Relaxed structures: R-3m B13C2(0001) on Pm-3m LaCd(110)

4 cells of B13C2(0001) on 5 of LaCd(110), with [11-20] along [1-10]; the film is strained by −0.1% and −2.1% in the plane and +0.6% along its normal. The learned potential PET-MAD placed the film on the substrate, for up to three pairs of terminations. DFT then relaxed up to 6 Å on each side of the interface, with the rest of the substrate held and the rest of the film rigid, and the same atoms of each slab alone.

The interface (156 B, 24 C, 25 Cd and 25 La atoms), relaxed in r2SCAN+rVV10:
230
Lattice="0 5.5229 0 -19.5263 0 0 0 0 38.4" pbc="T T F"
La -15.623 5.519 7.256
La -11.717 5.519 7.256
La -7.812 5.519 7.256
La -3.907 5.519 7.256
La -0.002 5.519 7.256
Cd -17.571 2.761 7.423
Cd -13.666 2.761 7.423
Cd -9.76 2.761 7.423
Cd -5.855 2.761 7.423
Cd -1.95 2.761 7.423
Cd -17.571 0.003 9.906
Cd -13.665 0.003 9.906
Cd -9.76 0.003 9.906
Cd -5.855 0.003 9.906
Cd -1.95 0.003 9.906
La -15.624 2.76 10.098
La -11.718 2.76 10.098
La -7.813 2.76 10.098
La -3.908 2.76 10.098
La -0.003 2.76 10.098
La -15.621 0 12.777
La -11.716 0 12.777
La -7.811 0 12.777
La -3.905 0 12.777
La 0 0 12.777
Cd -17.574 2.761 12.777
Cd -13.668 2.761 12.777
Cd -9.763 2.761 12.777
Cd -5.858 2.761 12.777
Cd -1.953 2.761 12.777
La -15.673 2.407 15.331
La -7.775 2.233 15.405
La -3.695 2.668 15.434
Cd -1.612 5.463 15.431
La -11.789 2.407 15.456
Cd -6.282 4.941 15.464
Cd -9.691 5.047 15.554
Cd -17.726 5.397 15.691
Cd -13.731 5.119 15.897
La -19.391 2.875 17.014
La -4.138 0.331 17.434
Cd -9.544 3.161 17.77
Cd -5.894 3.078 18.173
La -11.295 0.407 18.626
La -15.869 3.222 18.597
La -1.25 0.285 18.679
Cd -17.549 0.408 18.721
Cd -2.908 3.09 18.793
Cd -12.821 3.16 18.76
La -7.621 0.345 19.166
B -15.44 0.384 19.938
B -5.305 0.374 19.949
B -18.723 2.24 19.915
B -0.737 3.126 19.921
B -18.721 4.022 19.904
B -13.89 1.271 19.95
B -3.894 1.267 20.032
B -9.199 2.293 19.993
B -9.2 3.974 19.992
B -13.896 5.024 19.951
B -3.895 4.984 20.036
B -10.696 3.133 20.071
C -6.267 3.135 20.519
C -11.21 0.368 20.922
B -5.399 1.848 20.936
C -16.02 3.148 20.858
B -7.832 3.132 20.908
B -5.397 4.42 20.933
B -12.755 0.38 21.024
C -1.308 0.372 20.997
B -0.528 1.708 21.026
B -15.235 1.817 21.012
B -17.565 3.137 20.99
B -15.236 4.475 21.023
B -0.525 4.552 21.023
B -2.827 0.368 21.146
B -10.433 1.682 21.081
B -10.432 4.582 21.087
B -16.052 0.384 21.63
B -6.197 0.374 21.571
B -18.394 1.715 21.616
B -8.682 1.713 21.609
B -13.581 1.805 21.639
B -1.358 3.131 21.622
B -13.58 4.48 21.641
B -8.686 4.548 21.609
B -18.394 4.556 21.615
B -3.738 1.825 21.671
B -11.236 3.135 21.723
B -3.738 4.436 21.679
C -17.614 0.374 21.928
C -7.827 0.37 21.857
C -12.798 3.141 21.958
C -2.902 3.13 21.964
B -13.341 0.381 22.716
B -14.926 1.282 22.701
B -5.135 1.298 22.666
B -10.014 2.24 22.732
B -0.235 2.231 22.701
B -18.178 3.135 22.691
B -8.423 3.132 22.665
B -10.013 4.023 22.734
B -0.237 4.044 22.695
B -14.924 5.005 22.71
B -5.135 4.975 22.668
B -3.595 0.372 22.764
B -17.627 0.371 23.378
B -7.823 0.365 23.351
B -12.815 3.135 23.392
B -2.926 3.12 23.397
B -12.173 0.376 24.01
B -2.403 0.375 24.024
B -10.605 1.266 24.025
B -0.837 1.273 24.014
B -15.491 2.24 24.016
B -5.728 2.24 24.003
B -17.051 3.138 24.01
B -7.285 3.136 23.995
B -15.493 4.036 24.016
B -5.73 4.03 24.004
B -10.603 5.002 24.024
B -0.838 5 24.011
C -17.66 0.378 24.8
C -7.897 0.378 24.8
C -12.778 3.139 24.8
C -3.015 3.139 24.8
B -19.228 0.383 25.083
B -9.465 0.383 25.083
B -16.85 1.713 25.082
B -7.086 1.713 25.082
B -11.96 1.804 25.085
B -2.197 1.804 25.085
B -14.346 3.145 25.083
B -4.583 3.145 25.083
B -11.968 4.475 25.082
B -2.205 4.475 25.082
B -16.842 4.566 25.085
B -7.079 4.566 25.085
B -12.795 0.375 25.688
B -3.032 0.375 25.688
B -15.181 1.714 25.688
B -5.418 1.714 25.688
B -10.292 1.806 25.687
B -0.529 1.806 25.687
B -17.677 3.136 25.688
B -7.914 3.136 25.688
B -10.3 4.475 25.688
B -0.537 4.475 25.688
B -15.174 4.567 25.687
B -5.411 4.567 25.687
C -14.363 0.378 25.972
C -4.6 0.378 25.972
C -19.244 3.139 25.972
C -9.481 3.139 25.972
B -10.09 0.371 26.765
B -0.327 0.371 26.765
B -11.652 1.274 26.756
B -1.889 1.274 26.756
B -16.52 2.25 26.758
B -6.757 2.25 26.758
B -14.972 3.133 26.765
B -5.208 3.133 26.765
B -16.534 4.036 26.756
B -6.77 4.036 26.756
B -11.639 5.011 26.758
B -1.876 5.011 26.758
B -14.348 0.281 27.39
B -4.584 0.281 27.39
B -19.229 3.043 27.39
B -9.466 3.043 27.39
B -12.251 2.255 28.026
B -2.488 2.255 28.026
B -17.133 5.017 28.026
B -7.37 5.017 28.026
B -18.706 0.35 28.119
B -8.943 0.35 28.119
B -17.09 1.275 28.119
B -7.327 1.275 28.119
B -13.825 3.111 28.119
B -4.062 3.111 28.119
B -12.209 4.037 28.119
B -2.446 4.037 28.119
C -14.359 0.285 28.834
C -4.596 0.285 28.834
C -19.241 3.047 28.834
C -9.477 3.047 28.834
B -15.917 0.358 29.092
B -6.154 0.358 29.092
B -13.614 1.647 29.091
B -3.851 1.647 29.091
B -11.036 3.12 29.092
B -1.273 3.12 29.092
B -18.495 4.409 29.091
B -8.732 4.409 29.091
B -18.45 1.742 29.237
B -8.687 1.742 29.237
B -13.569 4.503 29.237
B -3.805 4.503 29.237
B -11.877 1.619 29.519
B -2.114 1.619 29.519
B -16.759 4.381 29.519
B -6.996 4.381 29.519
B -19.321 0.267 29.875
B -9.558 0.267 29.875
B -16.703 1.756 29.866
B -6.94 1.756 29.866
B -14.44 3.028 29.875
B -4.676 3.028 29.875
B -11.821 4.518 29.866
B -2.058 4.518 29.866
C -11.113 0.366 30.234
C -1.349 0.366 30.234
C -15.994 3.127 30.234
C -6.231 3.127 30.234
B -18.004 1.004 30.694
B -8.241 1.004 30.694
B -13.123 3.766 30.694
B -3.36 3.766 30.694
B -16.546 0.212 30.765
B -6.783 0.212 30.765
B -13.154 2.102 30.759
B -3.391 2.102 30.759
B -11.665 2.974 30.765
B -1.901 2.974 30.765
B -18.036 4.863 30.759
B -8.273 4.863 30.759
B -11.708 1.364 31.227
B -1.945 1.364 31.227
B -16.589 4.125 31.227
B -6.826 4.125 31.227

The strained slab of R-3m B13C2(0001) alone (156 B and 24 C atoms), relaxed in r2SCAN+rVV10:
180
Lattice="0 5.5229 0 -19.5263 0 0 0 0 25.6" pbc="T T F"
B -15.306 0.41 7.22
B -5.543 0.41 7.221
B -13.911 1.215 7.225
B -4.148 1.215 7.225
B -18.793 2.367 7.22
B -9.03 2.367 7.22
B -10.424 3.172 7.221
B -0.661 3.172 7.221
B -18.793 3.977 7.225
B -9.03 3.977 7.225
B -13.912 5.128 7.22
B -4.149 5.128 7.22
C -11.138 0.409 8.008
C -1.374 0.409 8.009
C -16.019 3.17 8.007
C -6.256 3.17 8.007
B -12.674 0.408 8.134
B -2.911 0.408 8.134
B -10.348 1.712 8.134
B -0.584 1.712 8.134
B -15.229 1.866 8.139
B -5.466 1.866 8.139
B -17.555 3.17 8.134
B -7.792 3.17 8.134
B -15.23 4.474 8.134
B -5.467 4.474 8.134
B -10.348 4.628 8.139
B -0.585 4.628 8.139
B -16.073 0.408 8.768
B -6.31 0.408 8.768
B -18.406 1.715 8.77
B -8.643 1.715 8.77
B -13.524 1.863 8.777
B -3.761 1.863 8.778
B -11.192 3.17 8.768
B -1.429 3.17 8.768
B -13.525 4.476 8.77
B -3.762 4.476 8.77
B -18.406 4.625 8.778
B -8.643 4.625 8.778
C -17.609 0.41 9.1
C -7.846 0.41 9.1
C -12.728 3.171 9.1
C -2.965 3.171 9.1
B -13.312 0.406 9.832
B -3.549 0.406 9.832
B -14.91 1.321 9.831
B -5.147 1.321 9.831
B -10.029 2.255 9.829
B -0.266 2.255 9.829
B -18.193 3.168 9.832
B -8.431 3.168 9.832
B -10.029 4.082 9.831
B -0.266 4.082 9.831
B -14.911 5.016 9.829
B -5.147 5.016 9.829
B -17.62 0.42 10.547
B -7.856 0.42 10.547
B -12.738 3.181 10.547
B -2.975 3.181 10.547
B -12.179 0.406 11.163
B -2.416 0.406 11.163
B -10.607 1.307 11.164
B -0.844 1.307 11.164
B -15.49 2.267 11.168
B -5.726 2.267 11.168
B -17.061 3.167 11.163
B -7.298 3.167 11.163
B -15.489 4.068 11.164
B -5.725 4.068 11.164
B -10.608 5.029 11.168
B -0.845 5.029 11.168
C -17.663 0.408 11.959
C -7.9 0.408 11.959
C -12.781 3.169 11.959
C -3.018 3.169 11.959
B -19.231 0.413 12.242
B -9.467 0.413 12.242
B -16.852 1.743 12.241
B -7.089 1.743 12.241
B -11.963 1.834 12.244
B -2.2 1.834 12.244
B -14.349 3.175 12.242
B -4.586 3.175 12.242
B -11.971 4.504 12.241
B -2.208 4.504 12.241
B -16.845 4.596 12.244
B -7.082 4.596 12.244
B -12.798 0.404 12.847
B -3.035 0.404 12.847
B -15.184 1.744 12.847
B -5.421 1.744 12.847
B -10.295 1.835 12.845
B -0.532 1.835 12.845
B -17.68 3.166 12.847
B -7.917 3.166 12.847
B -10.303 4.505 12.847
B -0.539 4.505 12.847
B -15.177 4.597 12.845
B -5.414 4.597 12.845
C -14.366 0.408 13.131
C -4.603 0.408 13.131
C -19.247 3.169 13.131
C -9.484 3.169 13.131
B -10.093 0.401 13.924
B -0.33 0.401 13.924
B -11.655 1.304 13.915
B -1.892 1.304 13.915
B -16.523 2.28 13.917
B -6.76 2.28 13.917
B -14.974 3.162 13.924
B -5.211 3.162 13.924
B -16.536 4.065 13.915
B -6.773 4.065 13.915
B -11.642 5.041 13.917
B -1.879 5.041 13.917
B -14.35 0.311 14.549
B -4.587 0.311 14.549
B -19.232 3.073 14.549
B -9.469 3.073 14.549
B -12.254 2.285 15.185
B -2.491 2.285 15.185
B -17.136 5.046 15.185
B -7.373 5.046 15.185
B -18.709 0.379 15.278
B -8.946 0.379 15.278
B -17.093 1.305 15.278
B -7.33 1.305 15.278
B -13.828 3.141 15.278
B -4.065 3.141 15.278
B -12.212 4.066 15.278
B -2.449 4.066 15.278
C -14.362 0.315 15.992
C -4.599 0.315 15.992
C -19.243 3.076 15.992
C -9.48 3.076 15.992
B -15.92 0.388 16.251
B -6.157 0.388 16.251
B -13.617 1.677 16.25
B -3.853 1.677 16.25
B -11.039 3.15 16.251
B -1.276 3.15 16.251
B -18.498 4.438 16.25
B -8.735 4.438 16.25
B -18.453 1.772 16.396
B -8.69 1.772 16.396
B -13.571 4.533 16.396
B -3.808 4.533 16.396
B -11.88 1.649 16.678
B -2.117 1.649 16.678
B -16.762 4.411 16.678
B -6.999 4.411 16.678
B -19.324 0.297 17.034
B -9.561 0.297 17.034
B -16.706 1.786 17.025
B -6.942 1.786 17.025
B -14.443 3.058 17.034
B -4.679 3.058 17.034
B -11.824 4.548 17.025
B -2.061 4.548 17.025
C -11.115 0.395 17.393
C -1.352 0.395 17.393
C -15.997 3.157 17.393
C -6.234 3.157 17.393
B -16.549 0.242 17.924
B -6.786 0.242 17.924
B -18.007 1.034 17.853
B -8.244 1.034 17.853
B -13.157 2.131 17.918
B -3.394 2.131 17.918
B -11.668 3.004 17.924
B -1.904 3.004 17.924
B -13.126 3.796 17.853
B -3.363 3.796 17.853
B -18.039 4.893 17.918
B -8.275 4.893 17.918
B -11.711 1.394 18.386
B -1.948 1.394 18.386
B -16.592 4.155 18.386
B -6.829 4.155 18.386

The interface (156 B, 24 C, 25 Cd and 25 La atoms), relaxed in r2SCAN+rVV10:
230
Lattice="0 5.5229 0 -19.5263 0 0 0 0 38.4" pbc="T T F"
La -15.623 5.519 7.233
La -11.717 5.519 7.233
La -7.812 5.519 7.233
La -3.907 5.519 7.233
La -0.002 5.519 7.233
Cd -17.571 2.761 7.4
Cd -13.666 2.761 7.4
Cd -9.76 2.761 7.4
Cd -5.855 2.761 7.4
Cd -1.95 2.761 7.4
Cd -17.571 0.003 9.883
Cd -13.665 0.003 9.883
Cd -9.76 0.003 9.883
Cd -5.855 0.003 9.883
Cd -1.95 0.003 9.883
La -15.624 2.76 10.075
La -11.718 2.76 10.075
La -7.813 2.76 10.075
La -3.908 2.76 10.075
La -0.003 2.76 10.075
La -15.621 0 12.755
La -11.716 0 12.755
La -7.811 0 12.755
La -3.905 0 12.755
La 0 0 12.755
Cd -17.574 2.761 12.755
Cd -13.668 2.761 12.755
Cd -9.763 2.761 12.755
Cd -5.858 2.761 12.755
Cd -1.953 2.761 12.755
Cd -5.75 0.031 15.383
Cd -9.856 0.078 15.383
La -11.622 2.825 15.457
La -7.706 2.78 15.461
La -0.005 2.841 15.486
La -15.639 2.889 15.47
La -3.947 2.778 15.624
Cd -2.034 0.064 15.686
Cd -13.625 0.104 15.807
Cd -17.601 0.097 16.043
Cd -13.518 2.677 17.955
La -7.923 5.246 17.997
Cd -9.733 2.457 18.15
Cd -17.652 3.056 18.113
Cd -1.833 3.242 18.243
La -4.179 5.326 18.698
La -0.37 0.577 18.825
La -11.614 5.19 18.846
La -15.611 0.295 18.916
Cd -6.262 2.475 18.907
B -9.246 1.01 19.941
B -19.218 3.1 19.924
B -14.13 3.762 19.977
B -6.322 4.809 19.991
B -4.43 2.081 20.413
B -2.92 2.931 20.433
B -17.654 0.004 20.481
B -2.897 1.226 20.453
B -12.77 1.292 20.489
B -17.607 3.797 20.519
B -7.749 4.003 20.547
B -9.254 4.865 20.512
B -7.732 0.28 20.597
B -14.228 2.122 20.566
B -12.699 2.99 20.557
B -19.105 4.638 20.659
C -9.89 1.997 21.088
C -0.172 2.021 21.067
C -14.81 4.749 21.093
C -5.123 4.827 21.095
B -4.284 0.613 21.427
B -11.457 2.046 21.444
B -1.725 2.056 21.449
B -4.282 3.52 21.432
B -14.053 0.59 21.482
B -18.926 0.677 21.504
B -9.126 3.343 21.468
B -16.384 4.7 21.459
B -9.124 0.755 21.704
B -18.911 3.255 21.696
B -14.049 3.5 21.709
B -6.592 4.84 21.722
B -17.221 0.637 22.087
B -12.335 0.606 22.071
B -2.569 0.613 22.095
B -5.09 2.066 22.07
B -2.578 3.493 22.086
B -14.868 1.994 22.21
B -17.208 3.294 22.175
B -7.482 3.371 22.182
B -12.301 3.461 22.201
B -9.949 4.769 22.159
B -0.214 4.778 22.247
B -7.451 0.735 22.273
C -11.523 4.818 22.438
C -16.43 1.956 22.461
C -6.626 2.077 22.467
C -1.789 4.806 22.453
B -3.933 2.939 23.142
B -18.578 0.159 23.22
B -13.702 1.091 23.203
B -3.936 1.145 23.152
B -12.089 2.013 23.192
B -2.353 2.043 23.16
B -8.842 3.854 23.221
B -16.98 4.752 23.196
B -8.816 0.146 23.3
B -13.664 2.871 23.28
B -18.549 3.89 23.289
B -7.264 4.793 23.305
B -16.458 1.953 23.906
B -6.613 2.069 23.911
B -11.536 4.831 23.898
B -1.827 4.79 23.9
B -14.269 0.136 24.526
B -4.524 0.154 24.506
B -19.157 1.12 24.529
B -10.962 2 24.527
B -1.204 2.016 24.512
B -9.408 2.901 24.531
B -14.282 3.878 24.549
B -4.516 3.884 24.514
B -15.839 4.771 24.52
B -6.08 4.77 24.546
B -9.412 1.115 24.556
B -19.165 2.897 24.552
C -16.451 2.01 25.319
C -6.688 2.01 25.319
C -11.569 4.771 25.319
C -1.806 4.771 25.319
B -10.759 0.583 25.602
B -0.996 0.583 25.602
B -15.633 0.674 25.604
B -5.87 0.674 25.604
B -18.018 2.015 25.602
B -8.255 2.015 25.602
B -15.64 3.345 25.602
B -5.877 3.345 25.602
B -10.751 3.436 25.604
B -0.988 3.436 25.604
B -13.137 4.776 25.602
B -3.374 4.776 25.602
B -18.854 0.584 26.207
B -9.091 0.584 26.207
B -13.965 0.676 26.206
B -4.202 0.676 26.206
B -11.586 2.006 26.207
B -1.823 2.006 26.207
B -13.972 3.346 26.207
B -4.209 3.346 26.207
B -18.846 3.437 26.206
B -9.083 3.437 26.206
B -16.468 4.768 26.207
B -6.705 4.768 26.207
C -13.154 2.01 26.491
C -3.39 2.01 26.491
C -18.035 4.771 26.491
C -8.272 4.771 26.491
B -15.327 0.152 27.292
B -5.563 0.152 27.292
B -10.447 1.106 27.29
B -0.684 1.106 27.29
B -18.634 2.011 27.298
B -8.871 2.011 27.298
B -10.445 2.914 27.292
B -0.682 2.914 27.292
B -15.329 3.867 27.29
B -5.566 3.867 27.29
B -13.753 4.773 27.298
B -3.99 4.773 27.298
B -13.204 2.035 27.906
B -3.441 2.035 27.906
B -18.085 4.797 27.906
B -8.322 4.797 27.906
B -11.033 0.159 28.625
B -1.27 0.159 28.625
B -15.914 1.103 28.628
B -6.151 1.103 28.628
B -17.498 2.012 28.624
B -7.735 2.012 28.624
B -15.915 2.921 28.625
B -6.152 2.921 28.625
B -11.032 3.864 28.628
B -1.269 3.864 28.628
B -12.617 4.774 28.624
B -2.854 4.774 28.624
C -13.214 2.019 29.349
C -3.451 2.019 29.349
C -18.096 4.78 29.349
C -8.333 4.78 29.349
B -17.298 0.563 29.687
B -7.535 0.563 29.687
B -12.417 0.706 29.674
B -2.654 0.706 29.674
B -14.75 2.015 29.691
B -4.987 2.015 29.691
B -12.416 3.325 29.687
B -2.653 3.325 29.687
B -17.299 3.467 29.674
B -7.535 3.467 29.674
B -9.869 4.777 29.691
B -0.106 4.777 29.691
B -15.586 0.553 30.318
B -5.823 0.553 30.318
B -10.705 0.718 30.312
B -0.941 0.718 30.312
B -18.154 2.015 30.313
B -8.391 2.015 30.313
B -10.704 3.314 30.318
B -0.941 3.314 30.318
B -15.586 3.479 30.312
B -5.823 3.479 30.312
B -13.272 4.776 30.313
B -3.509 4.776 30.313
C -9.918 2.018 30.426
C -0.154 2.018 30.426
C -14.799 4.779 30.426
C -5.036 4.779 30.426
B -12.037 0.072 31.223
B -2.274 0.072 31.223
B -16.917 1.204 31.233
B -7.154 1.204 31.233
B -15.507 2.019 31.235
B -5.744 2.019 31.235
B -16.918 2.833 31.223
B -7.155 2.833 31.223
B -12.036 3.965 31.233
B -2.272 3.965 31.233
B -10.625 4.781 31.235
B -0.862 4.781 31.235

The strained slab of R-3m B13C2(0001) alone (156 B and 24 C atoms), relaxed in r2SCAN+rVV10:
180
Lattice="0 5.5229 0 -19.5263 0 0 0 0 25.6" pbc="T T F"
B -19.101 1.029 7.202
B -9.338 1.028 7.202
B -14.22 3.791 7.202
B -4.457 3.79 7.202
B -17.625 0.267 7.676
B -7.862 0.267 7.677
B -14.242 2.152 7.671
B -4.478 2.152 7.672
B -12.744 3.029 7.676
B -2.98 3.029 7.677
B -19.123 4.913 7.671
B -9.36 4.913 7.671
B -12.78 1.368 7.759
B -3.017 1.368 7.759
B -17.662 4.129 7.759
B -7.899 4.128 7.759
C -9.929 2.033 8.181
C -0.165 2.033 8.181
C -14.81 4.795 8.181
C -5.047 4.795 8.181
B -14.078 0.614 8.572
B -4.314 0.614 8.572
B -11.47 2.104 8.566
B -1.706 2.103 8.566
B -18.959 3.375 8.572
B -9.197 3.375 8.572
B -16.351 4.864 8.566
B -6.588 4.864 8.566
B -18.91 0.756 8.882
B -9.147 0.756 8.882
B -14.03 3.518 8.882
B -4.266 3.517 8.883
B -12.347 0.639 9.221
B -2.584 0.639 9.221
B -17.229 3.4 9.221
B -7.466 3.4 9.221
B -17.184 0.739 9.339
B -7.42 0.739 9.339
B -14.878 2.026 9.339
B -5.115 2.026 9.339
B -12.303 3.501 9.339
B -2.539 3.5 9.339
B -9.997 4.788 9.339
B -0.233 4.788 9.339
C -16.434 2.095 9.607
C -6.671 2.095 9.607
C -11.553 4.857 9.607
C -1.789 4.857 9.607
B -13.704 1.13 10.331
B -3.941 1.129 10.331
B -12.108 2.046 10.336
B -2.344 2.046 10.336
B -18.586 3.891 10.331
B -8.823 3.891 10.331
B -16.989 4.807 10.336
B -7.226 4.806 10.336
B -18.559 0.153 10.415
B -8.796 0.153 10.415
B -13.678 2.914 10.415
B -3.914 2.914 10.415
B -16.451 2.095 11.053
B -6.688 2.095 11.053
B -11.569 4.856 11.053
B -1.806 4.856 11.053
B -14.284 0.16 11.673
B -4.521 0.16 11.673
B -19.16 1.133 11.697
B -9.397 1.133 11.697
B -10.954 2.032 11.671
B -1.191 2.032 11.671
B -19.165 2.922 11.673
B -9.402 2.922 11.673
B -14.278 3.895 11.697
B -4.515 3.895 11.697
B -15.836 4.794 11.671
B -6.073 4.794 11.671
C -16.451 2.033 12.469
C -6.688 2.033 12.469
C -11.569 4.795 12.469
C -1.806 4.795 12.469
B -10.759 0.607 12.752
B -0.996 0.607 12.752
B -15.633 0.698 12.754
B -5.87 0.698 12.754
B -18.019 2.039 12.752
B -8.255 2.039 12.752
B -15.64 3.368 12.752
B -5.877 3.368 12.752
B -10.751 3.46 12.754
B -0.988 3.46 12.754
B -13.137 4.8 12.752
B -3.374 4.8 12.752
B -18.854 0.608 13.357
B -9.091 0.608 13.357
B -13.965 0.699 13.356
B -4.202 0.699 13.356
B -11.586 2.03 13.357
B -1.823 2.03 13.357
B -13.972 3.369 13.357
B -4.209 3.369 13.357
B -18.846 3.461 13.356
B -9.083 3.461 13.356
B -16.468 4.791 13.357
B -6.705 4.791 13.357
C -13.154 2.033 13.641
C -3.391 2.033 13.641
C -18.035 4.795 13.641
C -8.272 4.795 13.641
B -15.327 0.176 14.442
B -5.564 0.176 14.442
B -10.447 1.129 14.441
B -0.684 1.129 14.441
B -18.634 2.035 14.448
B -8.871 2.035 14.448
B -10.445 2.938 14.442
B -0.682 2.938 14.442
B -15.329 3.891 14.441
B -5.566 3.891 14.441
B -13.753 4.796 14.448
B -3.99 4.796 14.448
B -13.204 2.059 15.056
B -3.441 2.059 15.056
B -18.085 4.82 15.056
B -8.322 4.82 15.056
B -11.033 0.183 15.775
B -1.27 0.183 15.775
B -15.914 1.127 15.778
B -6.151 1.127 15.778
B -17.498 2.036 15.774
B -7.735 2.036 15.774
B -15.915 2.944 15.775
B -6.152 2.944 15.775
B -11.032 3.888 15.778
B -1.269 3.888 15.778
B -12.617 4.797 15.774
B -2.854 4.797 15.774
C -13.214 2.042 16.499
C -3.451 2.042 16.499
C -18.096 4.804 16.499
C -8.333 4.804 16.499
B -17.298 0.587 16.838
B -7.535 0.587 16.838
B -12.417 0.73 16.824
B -2.654 0.73 16.824
B -14.751 2.039 16.841
B -4.987 2.039 16.841
B -12.416 3.348 16.838
B -2.653 3.348 16.838
B -17.299 3.491 16.824
B -7.535 3.491 16.824
B -9.869 4.801 16.841
B -0.106 4.801 16.841
B -15.586 0.576 17.468
B -5.823 0.576 17.468
B -10.705 0.742 17.462
B -0.942 0.742 17.462
B -18.154 2.039 17.463
B -8.391 2.039 17.463
B -10.704 3.338 17.468
B -0.941 3.338 17.468
B -15.586 3.503 17.462
B -5.823 3.503 17.462
B -13.272 4.8 17.463
B -3.509 4.8 17.463
C -9.918 2.041 17.576
C -0.154 2.041 17.576
C -14.799 4.803 17.576
C -5.036 4.803 17.576
B -12.037 0.095 18.373
B -2.274 0.095 18.373
B -16.917 1.227 18.384
B -7.154 1.227 18.384
B -15.507 2.043 18.385
B -5.744 2.043 18.385
B -16.918 2.857 18.373
B -7.155 2.857 18.373
B -12.036 3.989 18.384
B -2.273 3.989 18.384
B -10.625 4.804 18.385
B -0.862 4.804 18.385
